Relaxed structures: Cmcm TiSi2(010) on Fm-3m SrS(100)

13 cells of TiSi2(010) on 9 of SrS(100), with [203] along [011]; the film is strained by +0.6% and −0.5% in the plane and +0.0% along its normal. The learned potential PET-MAD placed the film on the substrate, for up to three pairs of terminations. DFT then relaxed up to 6 Å on each side of the interface, with the rest of the substrate held and the rest of the film rigid, and the same atoms of each slab alone.

The interface (54 S, 104 Si, 54 Sr and 52 Ti atoms), relaxed in r2SCAN+rVV10:
264
Lattice="12.7808 0 0 0 12.7808 0 0 0 43.2" pbc="T T F"
S 0.004 0.003 7.048
S 4.264 0.003 7.048
S 8.524 0.003 7.048
S 0.004 4.264 7.048
S 4.264 4.264 7.048
S 8.524 4.264 7.048
S 0.004 8.524 7.048
S 4.264 8.524 7.048
S 8.524 8.524 7.048
Sr 2.134 2.133 7.094
Sr 6.394 2.133 7.094
Sr 10.654 2.133 7.094
Sr 2.134 6.393 7.094
Sr 6.394 6.393 7.094
Sr 10.654 6.393 7.094
Sr 2.134 10.653 7.094
Sr 6.394 10.653 7.094
Sr 10.654 10.653 7.094
Sr 0.005 0.004 10.035
Sr 4.265 0.004 10.035
Sr 8.525 0.004 10.035
Sr 0.005 4.264 10.035
Sr 4.265 4.264 10.035
Sr 8.525 4.264 10.035
Sr 0.005 8.524 10.035
Sr 4.265 8.524 10.035
Sr 8.525 8.524 10.035
S 2.133 2.134 10.051
S 6.393 2.134 10.051
S 10.654 2.134 10.051
S 2.133 6.395 10.051
S 6.393 6.395 10.051
S 10.654 6.395 10.051
S 2.133 10.655 10.051
S 6.393 10.655 10.051
S 10.654 10.655 10.051
S 0 0 13.057
S 4.26 0 13.057
S 8.521 0 13.057
Sr 2.13 2.13 13.057
Sr 6.39 2.13 13.057
Sr 10.651 2.13 13.057
S 0 4.26 13.057
S 4.26 4.26 13.057
S 8.521 4.26 13.057
Sr 2.13 6.39 13.057
Sr 6.39 6.39 13.057
Sr 10.651 6.39 13.057
S 0 8.521 13.057
S 4.26 8.521 13.057
S 8.521 8.521 13.057
Sr 2.13 10.651 13.057
Sr 6.39 10.651 13.057
Sr 10.651 10.651 13.057
Sr 0 0 16.07
Sr 4.26 0 16.07
Sr 8.521 0 16.07
S 2.13 2.13 16.07
S 6.39 2.13 16.07
S 10.651 2.13 16.07
Sr 0 4.26 16.07
Sr 4.26 4.26 16.07
Sr 8.521 4.26 16.07
S 2.13 6.39 16.07
S 6.39 6.39 16.07
S 10.651 6.39 16.07
Sr 0 8.521 16.07
Sr 4.26 8.521 16.07
Sr 8.521 8.521 16.07
S 2.13 10.651 16.07
S 6.39 10.651 16.07
S 10.651 10.651 16.07
Sr 6.388 10.647 18.927
S 4.251 0.016 19.04
S 8.539 0 19.038
S 4.236 8.513 19.038
S 8.524 8.496 19.038
Sr 2.132 2.133 19.107
Sr 6.398 2.109 19.085
Sr 10.659 2.119 19.107
S 4.263 4.259 19.078
S 8.513 4.253 19.075
Sr 2.116 6.393 19.107
Sr 6.379 6.403 19.084
Sr 10.644 6.38 19.107
S 12.774 8.53 19.089
Sr 10.629 10.637 19.095
Sr 2.146 10.656 19.096
S 0.003 12.763 19.089
S 12.778 4.256 19.164
S 6.384 10.644 21.678
Sr 4.268 4.25 22.031
Sr 8.506 4.254 22.027
Sr 4.265 8.51 22.025
Sr 8.505 8.52 22.031
Sr 4.265 12.765 22.032
Sr 8.507 12.775 22.026
S 10.683 1.998 22.129
S 2.247 2.151 22.139
S 10.523 6.352 22.138
S 2.086 6.505 22.13
Sr 0.001 8.529 22.053
Sr 12.771 12.761 22.052
S 6.481 2.06 22.156
Sr 12.775 4.253 22.206
S 6.293 6.449 22.152
S 10.566 10.548 22.201
S 2.203 10.736 22.216
Si 6.38 10.631 23.973
Ti 2.818 2.239 24.737
Ti 9.938 6.244 24.738
Ti 10.76 1.406 24.771
Ti 1.998 7.075 24.766
Ti 5.949 0.303 24.944
Ti 6.807 8.176 24.94
Ti 3.902 10.188 24.919
Ti 8.855 11.075 24.919
Ti 7.758 3.221 25.038
Ti 4.996 5.258 25.047
Ti 11.703 9.261 25.047
Ti 1.055 11.999 25.043
Si 5.292 2.757 25.113
Si 7.464 5.722 25.107
Si 0.424 1.718 25.219
Si 10.268 3.796 25.17
Ti 12.767 4.24 25.217
Si 2.486 4.685 25.173
Si 12.334 6.762 25.215
Si 1.42 9.522 25.18
Si 11.338 11.739 25.172
Si 8.363 0.764 25.368
Si 4.394 7.716 25.368
Si 9.258 8.629 25.38
Si 3.498 12.634 25.38
Si 7.682 9.76 26.765
Si 5.073 11.502 26.768
Si 1.937 0.819 26.919
Si 6.814 1.792 26.933
Si 11.73 2.73 26.928
Si 3.909 3.706 26.877
Si 8.845 4.774 26.873
Si 1.024 5.75 26.927
Si 5.942 6.688 26.934
Si 10.819 7.66 26.919
Si 2.885 8.658 26.923
Si 12.768 10.632 26.932
Si 9.872 12.602 26.921
Ti 12.278 0.309 27.598
Ti 4.395 1.25 27.594
Ti 9.301 2.27 27.6
Ti 1.457 3.25 27.608
Ti 6.377 4.24 27.609
Ti 11.296 5.229 27.608
Ti 3.454 6.209 27.6
Ti 8.361 7.231 27.594
Ti 0.479 8.172 27.598
Ti 5.345 9.105 27.629
Ti 10.271 10.122 27.605
Ti 2.483 11.138 27.605
Ti 7.411 12.156 27.63
Si 5.889 0.3 29.574
Si 8.342 0.806 29.592
Si 10.795 1.291 29.569
Si 0.474 1.782 29.586
Si 2.932 2.271 29.567
Si 5.388 2.756 29.578
Si 7.845 3.266 29.57
Si 10.307 3.748 29.578
Si 12.768 4.24 29.581
Si 2.447 4.731 29.578
Si 4.91 5.214 29.57
Si 7.367 5.723 29.578
Si 9.823 6.209 29.567
Si 12.281 6.697 29.585
Si 1.96 7.189 29.569
Si 4.413 7.673 29.592
Si 6.867 8.18 29.574
Si 9.318 8.669 29.582
Si 11.775 9.155 29.571
Si 1.459 9.65 29.577
Si 3.917 10.138 29.571
Si 6.377 10.63 29.575
Si 8.838 11.123 29.571
Si 11.296 11.611 29.576
Si 0.979 12.105 29.571
Si 3.437 12.591 29.582
Ti 1.953 0.799 31.57
Ti 6.869 1.782 31.57
Ti 11.785 2.765 31.57
Ti 3.92 3.749 31.57
Ti 8.835 4.732 31.57
Ti 0.97 5.715 31.57
Ti 5.886 6.698 31.57
Ti 10.802 7.681 31.57
Ti 2.937 8.664 31.57
Ti 7.852 9.648 31.57
Ti 12.768 10.631 31.57
Ti 4.903 11.614 31.57
Ti 9.819 12.597 31.57
Si 12.278 0.308 32.186
Si 4.413 1.291 32.186
Si 9.329 2.274 32.186
Si 1.463 3.257 32.186
Si 6.379 4.24 32.186
Si 11.295 5.223 32.186
Si 3.43 6.207 32.186
Si 8.345 7.19 32.186
Si 0.48 8.173 32.186
Si 5.396 9.156 32.186
Si 10.312 10.139 32.186
Si 2.447 11.122 32.186
Si 7.362 12.105 32.186
Si 5.885 0.308 33.81
Si 10.801 1.292 33.81
Si 2.935 2.275 33.81
Si 7.851 3.258 33.81
Si 12.767 4.241 33.81
Si 4.902 5.224 33.81
Si 9.817 6.207 33.81
Si 1.952 7.19 33.81
Si 6.868 8.174 33.81
Si 11.784 9.157 33.81
Si 3.919 10.14 33.81
Si 8.834 11.123 33.81
Si 0.969 12.106 33.81
Ti 8.343 0.799 34.287
Ti 0.478 1.782 34.287
Ti 5.394 2.765 34.287
Ti 10.31 3.748 34.287
Ti 2.445 4.731 34.287
Ti 7.36 5.714 34.287
Ti 12.276 6.697 34.287
Ti 4.411 7.681 34.287
Ti 9.327 8.664 34.287
Ti 1.462 9.647 34.287
Ti 6.377 10.63 34.287
Ti 11.293 11.613 34.287
Ti 3.428 12.596 34.287
Si 12.28 0.308 36.317
Si 1.954 0.801 36.3
Si 4.415 1.292 36.317
Si 6.869 1.784 36.3
Si 9.33 2.275 36.317
Si 11.785 2.767 36.3
Si 1.465 3.258 36.317
Si 3.92 3.751 36.3
Si 6.381 4.241 36.317
Si 8.835 4.734 36.3
Si 11.297 5.224 36.317
Si 0.97 5.717 36.3
Si 3.432 6.207 36.317
Si 5.886 6.7 36.3
Si 8.347 7.19 36.317
Si 10.802 7.683 36.3
Si 0.482 8.174 36.317
Si 2.937 8.666 36.3
Si 5.398 9.157 36.317
Si 7.852 9.649 36.3
Si 10.314 10.14 36.317
Si 12.768 10.633 36.3
Si 2.449 11.123 36.317
Si 4.903 11.616 36.3
Si 7.364 12.106 36.317
Si 9.819 12.599 36.3

The strained slab of Cmcm TiSi2(010) alone (104 Si and 52 Ti atoms), relaxed in r2SCAN+rVV10:
156
Lattice="12.7808 0 0 0 12.7808 0 0 0 25.6" pbc="T T F"
Si 10.31 3.746 6.646
Si 4.404 7.676 6.641
Si 3.427 12.574 6.894
Si 11.293 11.626 7.015
Ti 5.852 0.318 7.088
Ti 10.792 1.32 7.065
Ti 2.958 2.229 7.093
Ti 7.891 3.26 7.074
Ti 12.719 4.236 7.084
Ti 4.89 5.262 7.074
Ti 9.823 6.162 7.071
Ti 1.993 7.18 7.083
Ti 6.827 8.162 7.072
Si 9.314 8.643 7.113
Ti 11.758 9.18 7.097
Ti 3.922 10.108 7.055
Ti 8.857 11.099 7.096
Ti 0.977 12.1 7.086
Si 5.402 2.777 7.168
Si 8.346 0.797 7.425
Si 2.44 4.717 7.368
Si 12.274 6.698 7.373
Si 6.368 10.624 7.441
Si 0.472 1.778 7.472
Si 7.357 5.711 7.508
Si 1.466 9.639 7.462
Si 11.662 2.849 8.94
Si 8.956 4.636 8.946
Si 5.757 6.786 8.946
Si 3.054 8.571 8.934
Si 2.036 0.725 8.974
Si 6.828 1.811 9.006
Si 3.954 3.721 8.997
Si 0.967 5.708 9.041
Si 10.752 7.704 8.988
Si 7.896 9.603 9
Si 12.701 10.679 8.991
Si 4.811 11.666 8.959
Si 9.883 12.549 8.981
Ti 12.293 0.351 9.716
Ti 4.419 1.302 9.738
Ti 9.293 2.208 9.74
Ti 1.455 3.236 9.694
Ti 6.394 4.275 9.702
Ti 11.316 5.274 9.742
Ti 3.398 6.148 9.742
Ti 8.318 7.142 9.706
Ti 0.48 8.18 9.694
Ti 5.422 9.217 9.738
Ti 10.304 10.128 9.733
Ti 2.422 11.06 9.724
Ti 7.355 12.1 9.692
Si 5.883 0.302 11.683
Si 8.34 0.791 11.696
Si 10.801 1.286 11.687
Si 0.476 1.78 11.691
Si 2.932 2.267 11.684
Si 5.392 2.764 11.693
Si 7.848 3.255 11.683
Si 10.307 3.742 11.692
Si 12.766 4.233 11.684
Si 2.443 4.722 11.698
Si 4.903 5.219 11.686
Si 7.357 5.71 11.692
Si 9.812 6.201 11.686
Si 12.271 6.698 11.698
Si 1.949 7.187 11.684
Si 4.408 7.679 11.691
Si 6.867 8.166 11.683
Si 9.322 8.656 11.691
Si 11.783 9.153 11.683
Si 1.459 9.639 11.692
Si 3.915 10.134 11.687
Si 6.374 10.63 11.695
Si 8.831 11.117 11.682
Si 11.291 11.613 11.692
Si 0.967 12.1 11.682
Si 3.424 12.588 11.693
Ti 1.95 0.794 13.687
Ti 6.866 1.778 13.687
Ti 11.782 2.761 13.687
Ti 3.916 3.744 13.687
Ti 8.832 4.727 13.687
Ti 0.967 5.71 13.687
Ti 5.883 6.693 13.687
Ti 10.798 7.676 13.687
Ti 2.933 8.659 13.687
Ti 7.849 9.643 13.687
Ti 12.765 10.626 13.687
Ti 4.899 11.609 13.687
Ti 9.815 12.592 13.687
Si 12.275 0.303 14.303
Si 4.41 1.286 14.303
Si 9.325 2.269 14.303
Si 1.46 3.252 14.303
Si 6.376 4.235 14.303
Si 11.291 5.219 14.303
Si 3.426 6.202 14.303
Si 8.342 7.185 14.303
Si 0.477 8.168 14.303
Si 5.393 9.151 14.303
Si 10.308 10.134 14.303
Si 2.443 11.117 14.303
Si 7.359 12.101 14.303
Si 5.882 0.303 15.927
Si 10.797 1.287 15.927
Si 2.932 2.27 15.927
Si 7.848 3.253 15.927
Si 12.764 4.236 15.927
Si 4.898 5.219 15.927
Si 9.814 6.202 15.927
Si 1.949 7.186 15.927
Si 6.865 8.169 15.927
Si 11.78 9.152 15.927
Si 3.915 10.135 15.927
Si 8.831 11.118 15.927
Si 0.966 12.101 15.927
Ti 8.34 0.794 16.404
Ti 0.475 1.777 16.404
Ti 5.391 2.76 16.404
Ti 10.306 3.743 16.404
Ti 2.441 4.726 16.404
Ti 7.357 5.709 16.404
Ti 12.273 6.693 16.404
Ti 4.408 7.676 16.404
Ti 9.323 8.659 16.404
Ti 1.458 9.642 16.404
Ti 6.374 10.625 16.404
Ti 11.29 11.608 16.404
Ti 3.424 12.591 16.404
Si 12.277 0.303 18.435
Si 1.95 0.796 18.418
Si 4.411 1.287 18.435
Si 6.866 1.779 18.418
Si 9.327 2.27 18.435
Si 11.782 2.763 18.418
Si 1.462 3.253 18.435
Si 3.917 3.746 18.418
Si 6.378 4.236 18.435
Si 8.832 4.729 18.418
Si 11.293 5.219 18.435
Si 0.967 5.712 18.418
Si 3.428 6.202 18.435
Si 5.883 6.695 18.418
Si 8.344 7.185 18.435
Si 10.798 7.678 18.418
Si 0.479 8.169 18.435
Si 2.933 8.661 18.418
Si 5.395 9.152 18.435
Si 7.849 9.644 18.418
Si 10.31 10.135 18.435
Si 12.765 10.628 18.418
Si 2.445 11.118 18.435
Si 4.9 11.611 18.418
Si 7.361 12.101 18.435
Si 9.815 12.594 18.418

The interface (54 S, 104 Si, 54 Sr and 52 Ti atoms), relaxed in r2SCAN+rVV10:
264
Lattice="12.7808 0 0 0 12.7808 0 0 0 43.2" pbc="T T F"
S 0.004 0.003 6.79
S 4.264 0.003 6.79
S 8.524 0.003 6.79
Sr 2.134 2.133 6.835
Sr 6.394 2.133 6.835
Sr 10.654 2.133 6.835
S 0.004 4.264 6.79
S 4.264 4.264 6.79
S 8.524 4.264 6.79
Sr 2.134 6.393 6.835
Sr 6.394 6.393 6.835
Sr 10.654 6.393 6.835
S 0.004 8.524 6.79
S 4.264 8.524 6.79
S 8.524 8.524 6.79
Sr 2.134 10.653 6.835
Sr 6.394 10.653 6.835
Sr 10.654 10.653 6.835
Sr 0.005 0.004 9.777
Sr 4.265 0.004 9.777
Sr 8.525 0.004 9.777
S 2.133 2.134 9.793
S 6.393 2.134 9.793
S 10.654 2.134 9.793
Sr 0.005 4.264 9.777
Sr 4.265 4.264 9.777
Sr 8.525 4.264 9.777
S 2.133 6.395 9.793
S 6.393 6.395 9.793
S 10.654 6.395 9.793
Sr 0.005 8.524 9.777
Sr 4.265 8.524 9.777
Sr 8.525 8.524 9.777
S 2.133 10.655 9.793
S 6.393 10.655 9.793
S 10.654 10.655 9.793
S 0 0 12.799
S 4.26 0 12.799
S 8.521 0 12.799
Sr 2.13 2.13 12.799
Sr 6.39 2.13 12.799
Sr 10.651 2.13 12.799
S 0 4.26 12.799
S 4.26 4.26 12.799
S 8.521 4.26 12.799
Sr 2.13 6.39 12.799
Sr 6.39 6.39 12.799
Sr 10.651 6.39 12.799
S 0 8.521 12.799
S 4.26 8.521 12.799
S 8.521 8.521 12.799
Sr 2.13 10.651 12.799
Sr 6.39 10.651 12.799
Sr 10.651 10.651 12.799
Sr 0 0 15.812
Sr 4.26 0 15.812
Sr 8.521 0 15.812
S 2.13 2.13 15.812
S 6.39 2.13 15.812
S 10.651 2.13 15.812
Sr 0 4.26 15.812
Sr 4.26 4.26 15.812
Sr 8.521 4.26 15.812
S 2.13 6.39 15.812
S 6.39 6.39 15.812
S 10.651 6.39 15.812
Sr 0 8.521 15.812
Sr 4.26 8.521 15.812
Sr 8.521 8.521 15.812
S 2.13 10.651 15.812
S 6.39 10.651 15.812
S 10.651 10.651 15.812
S 4.256 0.021 18.807
S 8.546 0.034 18.809
S 12.762 0.003 18.808
Sr 2.112 2.128 18.796
Sr 6.395 2.111 18.808
Sr 10.673 2.142 18.808
S 4.286 4.237 18.811
S 12.751 4.293 18.81
Sr 2.144 6.402 18.796
Sr 6.363 6.388 18.809
Sr 10.642 6.42 18.81
S 0 8.509 18.809
S 4.273 8.528 18.807
S 8.491 8.496 18.808
Sr 10.655 10.639 18.796
Sr 2.127 10.656 18.814
Sr 6.381 10.672 18.793
S 8.518 4.266 18.901
S 2.061 2.137 21.712
S 2.194 6.4 21.713
S 10.644 10.59 21.714
S 6.387 10.729 21.708
Sr 4.16 4.216 21.803
Sr 0.093 4.322 21.8
Sr 0.058 8.559 21.838
Sr 4.226 8.592 21.834
Sr 8.462 8.625 21.797
S 2.125 10.662 21.774
Sr 0.023 12.729 21.837
Sr 8.569 12.694 21.799
Sr 4.196 12.76 21.832
S 6.437 2.049 21.868
S 10.738 2.192 21.866
Sr 8.516 4.271 21.924
S 6.292 6.354 21.867
S 10.596 6.493 21.874
Si 6.489 1.468 24.15
Si 11.331 2.261 24.145
Si 5.693 6.313 24.147
Si 10.538 7.111 24.152
Si 1.638 0.37 24.81
Si 2.604 8.216 24.812
Si 7.513 9.188 24.849
Si 12.434 10.201 24.811
Si 4.591 11.164 24.815
Si 3.615 3.295 24.859
Si 0.627 5.292 24.85
Si 9.511 12.178 24.855
Si 8.511 4.292 24.977
Ti 2.122 10.683 25.129
Ti 4.102 0.847 25.248
Ti 8.964 1.835 25.219
Ti 1.128 2.806 25.156
Ti 6.056 3.834 25.219
Ti 10.966 4.747 25.216
Ti 3.114 5.779 25.152
Ti 8.058 6.748 25.217
Ti 0.141 7.739 25.249
Ti 5.066 8.698 25.249
Ti 9.999 9.69 25.151
Ti 7.026 11.676 25.157
Ti 11.958 12.667 25.25
Si 9.012 8.221 27.149
Si 8.011 0.364 27.152
Si 10.469 0.853 27.171
Si 0.147 1.353 27.157
Si 2.605 1.832 27.18
Si 5.073 2.336 27.169
Si 7.514 2.818 27.18
Si 9.984 3.295 27.178
Si 12.44 3.791 27.15
Si 2.121 4.293 27.151
Si 4.583 4.794 27.151
Si 7.04 5.29 27.178
Si 9.509 5.766 27.179
Si 11.951 6.248 27.167
Si 1.638 6.754 27.178
Si 4.096 7.232 27.155
Si 6.555 7.731 27.169
Si 11.45 8.708 27.157
Si 1.132 9.213 27.168
Si 3.59 9.694 27.169
Si 6.052 10.199 27.178
Si 8.512 10.683 27.151
Si 10.972 11.166 27.178
Si 0.653 11.672 27.168
Si 3.111 12.154 27.169
Si 5.573 12.657 27.158
Ti 1.629 0.36 29.162
Ti 6.544 1.341 29.183
Ti 11.464 2.323 29.182
Ti 3.595 3.316 29.154
Ti 8.512 4.292 29.161
Ti 0.648 5.269 29.154
Ti 5.559 6.262 29.181
Ti 10.48 7.244 29.181
Ti 2.614 8.225 29.161
Ti 7.534 9.208 29.155
Ti 12.445 10.188 29.162
Ti 4.579 11.177 29.162
Ti 9.49 12.157 29.155
Si 4.088 0.851 29.752
Si 9.003 1.834 29.752
Si 1.138 2.818 29.752
Si 6.054 3.801 29.752
Si 10.97 4.784 29.752
Si 3.105 5.767 29.752
Si 8.02 6.75 29.752
Si 0.155 7.733 29.752
Si 5.071 8.716 29.752
Si 9.986 9.7 29.752
Si 2.121 10.683 29.752
Si 7.037 11.666 29.752
Si 11.953 12.649 29.752
Si 10.479 0.851 31.338
Si 2.614 1.834 31.338
Si 7.53 2.817 31.338
Si 12.445 3.8 31.338
Si 4.58 4.784 31.338
Si 9.496 5.767 31.338
Si 1.631 6.75 31.338
Si 6.546 7.733 31.338
Si 11.462 8.716 31.338
Si 3.597 9.699 31.338
Si 8.513 10.682 31.338
Si 0.648 11.665 31.338
Si 5.563 12.649 31.338
Ti 8.022 0.358 31.901
Ti 0.157 1.341 31.901
Ti 5.072 2.325 31.901
Ti 9.988 3.308 31.901
Ti 2.123 4.291 31.901
Ti 7.038 5.274 31.901
Ti 11.954 6.257 31.901
Ti 4.089 7.24 31.901
Ti 9.005 8.223 31.901
Ti 1.14 9.207 31.901
Ti 6.055 10.19 31.901
Ti 10.971 11.173 31.901
Ti 3.106 12.156 31.901
Si 1.634 0.361 33.901
Si 4.091 0.854 33.914
Si 6.55 1.345 33.901
Si 9.006 1.837 33.914
Si 11.465 2.328 33.901
Si 1.141 2.821 33.914
Si 3.6 3.311 33.901
Si 6.057 3.804 33.914
Si 8.516 4.294 33.901
Si 10.973 4.787 33.914
Si 0.651 5.277 33.901
Si 3.108 5.77 33.914
Si 5.566 6.26 33.901
Si 8.023 6.753 33.914
Si 10.482 7.243 33.901
Si 0.158 7.736 33.914
Si 2.617 8.226 33.901
Si 5.074 8.719 33.914
Si 7.533 9.21 33.901
Si 9.99 9.703 33.914
Si 12.448 10.193 33.901
Si 2.124 10.686 33.914
Si 4.583 11.176 33.901
Si 7.04 11.669 33.914
Si 9.499 12.159 33.901
Si 11.956 12.652 33.914
Ti 10.476 0.849 35.87
Ti 2.611 1.832 35.87
Ti 7.527 2.815 35.87
Ti 12.442 3.798 35.87
Ti 4.577 4.782 35.87
Ti 9.493 5.765 35.87
Ti 1.628 6.748 35.87
Ti 6.544 7.731 35.87
Ti 11.459 8.714 35.87
Ti 3.594 9.697 35.87
Ti 8.51 10.68 35.87
Ti 0.645 11.664 35.87
Ti 5.56 12.647 35.87
Si 8.019 0.357 36.461
Si 0.154 1.34 36.461
Si 5.07 2.323 36.461
Si 9.985 3.306 36.461
Si 2.12 4.29 36.461
Si 7.036 5.273 36.461
Si 11.952 6.256 36.461
Si 4.086 7.239 36.461
Si 9.002 8.222 36.461
Si 1.137 9.205 36.461
Si 6.053 10.188 36.461
Si 10.968 11.171 36.461
Si 3.103 12.155 36.461

The strained slab of Cmcm TiSi2(010) alone (104 Si and 52 Ti atoms), relaxed in r2SCAN+rVV10:
156
Lattice="12.7808 0 0 0 12.7808 0 0 0 25.6" pbc="T T F"
Si 1.63 0.362 6.96
Si 6.545 1.345 6.96
Si 11.461 2.328 6.96
Si 3.596 3.311 6.96
Si 8.512 4.295 6.96
Si 0.647 5.278 6.96
Si 5.562 6.261 6.96
Si 10.478 7.244 6.96
Si 2.613 8.227 6.96
Si 7.529 9.21 6.96
Si 12.444 10.193 6.96
Si 4.579 11.177 6.96
Si 9.495 12.16 6.96
Ti 4.088 0.854 7.453
Ti 9.003 1.837 7.453
Ti 1.138 2.82 7.453
Ti 6.054 3.803 7.453
Ti 10.97 4.786 7.453
Ti 3.104 5.769 7.453
Ti 8.02 6.753 7.453
Ti 0.155 7.736 7.453
Ti 5.071 8.719 7.453
Ti 9.986 9.702 7.453
Ti 2.121 10.685 7.453
Ti 7.037 11.668 7.453
Ti 11.953 12.651 7.453
Si 8.02 0.362 9.421
Si 10.478 0.854 9.423
Si 0.155 1.346 9.421
Si 2.613 1.837 9.423
Si 5.071 2.329 9.421
Si 7.529 2.82 9.423
Si 9.986 3.312 9.421
Si 12.444 3.803 9.423
Si 2.121 4.295 9.421
Si 4.579 4.786 9.423
Si 7.037 5.278 9.421
Si 9.495 5.769 9.423
Si 11.953 6.261 9.421
Si 1.63 6.753 9.423
Si 4.088 7.244 9.421
Si 6.545 7.736 9.423
Si 9.003 8.227 9.421
Si 11.461 8.719 9.423
Si 1.138 9.211 9.421
Si 3.596 9.702 9.423
Si 6.054 10.194 9.421
Si 8.512 10.685 9.423
Si 10.97 11.177 9.421
Si 0.647 11.668 9.423
Si 3.104 12.16 9.421
Si 5.562 12.651 9.423
Ti 1.63 0.362 11.416
Ti 6.545 1.345 11.416
Ti 11.461 2.328 11.416
Ti 3.596 3.312 11.416
Ti 8.511 4.295 11.416
Ti 0.646 5.278 11.416
Ti 5.562 6.261 11.416
Ti 10.478 7.244 11.416
Ti 2.613 8.227 11.416
Ti 7.528 9.21 11.416
Ti 12.444 10.194 11.416
Ti 4.579 11.177 11.416
Ti 9.495 12.16 11.416
Si 4.087 0.854 12.012
Si 9.003 1.837 12.012
Si 1.138 2.82 12.012
Si 6.054 3.803 12.012
Si 10.969 4.786 12.012
Si 3.104 5.769 12.012
Si 8.02 6.753 12.012
Si 0.155 7.736 12.012
Si 5.07 8.719 12.012
Si 9.986 9.702 12.012
Si 2.121 10.685 12.012
Si 7.037 11.668 12.012
Si 11.952 12.651 12.012
Si 10.479 0.854 13.598
Si 2.614 1.837 13.598
Si 7.529 2.82 13.598
Si 12.445 3.803 13.598
Si 4.58 4.786 13.598
Si 9.495 5.769 13.598
Si 1.63 6.752 13.598
Si 6.546 7.735 13.598
Si 11.462 8.719 13.598
Si 3.597 9.702 13.598
Si 8.512 10.685 13.598
Si 0.647 11.668 13.598
Si 5.563 12.651 13.598
Ti 8.021 0.361 14.161
Ti 0.156 1.344 14.161
Ti 5.072 2.327 14.161
Ti 9.987 3.31 14.161
Ti 2.122 4.293 14.161
Ti 7.038 5.277 14.161
Ti 11.954 6.26 14.161
Ti 4.089 7.243 14.161
Ti 9.004 8.226 14.161
Ti 1.139 9.209 14.161
Ti 6.055 10.192 14.161
Ti 10.971 11.175 14.161
Ti 3.106 12.159 14.161
Si 1.633 0.364 16.162
Si 4.09 0.857 16.174
Si 6.549 1.347 16.162
Si 9.006 1.84 16.174
Si 11.465 2.33 16.162
Si 1.141 2.823 16.174
Si 3.6 3.313 16.162
Si 6.056 3.806 16.174
Si 8.515 4.296 16.162
Si 10.972 4.789 16.174
Si 0.65 5.279 16.162
Si 3.107 5.773 16.174
Si 5.566 6.263 16.162
Si 8.023 6.756 16.174
Si 10.482 7.246 16.162
Si 0.158 7.739 16.174
Si 2.617 8.229 16.162
Si 5.073 8.722 16.174
Si 7.532 9.212 16.162
Si 9.989 9.705 16.174
Si 12.448 10.195 16.162
Si 2.124 10.688 16.174
Si 4.583 11.178 16.162
Si 7.04 11.671 16.174
Si 9.498 12.162 16.162
Si 11.955 12.654 16.174
Ti 10.476 0.852 18.131
Ti 2.611 1.835 18.131
Ti 7.526 2.818 18.131
Ti 12.442 3.801 18.131
Ti 4.577 4.784 18.131
Ti 9.492 5.767 18.131
Ti 1.627 6.75 18.131
Ti 6.543 7.734 18.131
Ti 11.459 8.717 18.131
Ti 3.594 9.7 18.131
Ti 8.509 10.683 18.131
Ti 0.644 11.666 18.131
Ti 5.56 12.649 18.131
Si 8.019 0.359 18.721
Si 0.153 1.343 18.721
Si 5.069 2.326 18.721
Si 9.985 3.309 18.721
Si 2.12 4.292 18.721
Si 7.035 5.275 18.721
Si 11.951 6.258 18.721
Si 4.086 7.241 18.721
Si 9.002 8.225 18.721
Si 1.137 9.208 18.721
Si 6.052 10.191 18.721
Si 10.968 11.174 18.721
Si 3.103 12.157 18.721
